Relaxed crystal structures

Ta2Pd3 (I4/mmm), relaxed in r2SCAN:
{"group": "I4/mmm", "cell": {"a": 2.824, "c": 19.886}, "sites": [["Ta", "4e", 0, 0, 0.3981], ["Pd", "2a", 0, 0, 0], ["Pd", "4e", 0, 0, 0.1987]]}

Ta2Be3 (Cmcm), relaxed in r2SCAN:
{"group": "Cmcm", "cell": {"a": 3.063, "b": 21.983, "c": 3.585}, "sites": [["Ta", "4c", 0, 0.0716, 0.25], ["Ta", "4c", 0, 0.7903, 0.25], ["Be", "4c", 0, 0.3827, 0.25], ["Be", "4c", 0, 0.4766, 0.25], ["Be", "4c", 0, 0.6679, 0.25]]}

Ta2Be3 (P-3m1), relaxed in r2SCAN:
{"group": "P-3m1", "cell": {"a": 4.687, "c": 16.122}, "sites": [["Ta", "2d", "1/3", "2/3", -0.0025], ["Ta", "2c", 0, 0, 0.0772], ["Ta", "2c", 0, 0, 0.2427], ["Ta", "2d", "1/3", "2/3", 0.2984], ["Ta", "2d", "1/3", "2/3", 0.4718], ["Be", "6i", 0.4976, 0.5024, 0.1522], ["Be", "2d", "1/3", "2/3", 0.7327], ["Be", "6i", 0.8333, 0.1667, 0.3842], ["Be", "1b", 0, 0, 0.5]]}

Ta2Nb3 (I4/mmm), relaxed in r2SCAN:
{"group": "I4/mmm", "cell": {"a": 3.303, "c": 16.517}, "sites": [["Ta", "4e", 0, 0, 0.4001], ["Nb", "2a", 0, 0, 0], ["Nb", "4e", 0, 0, 0.2006]]}
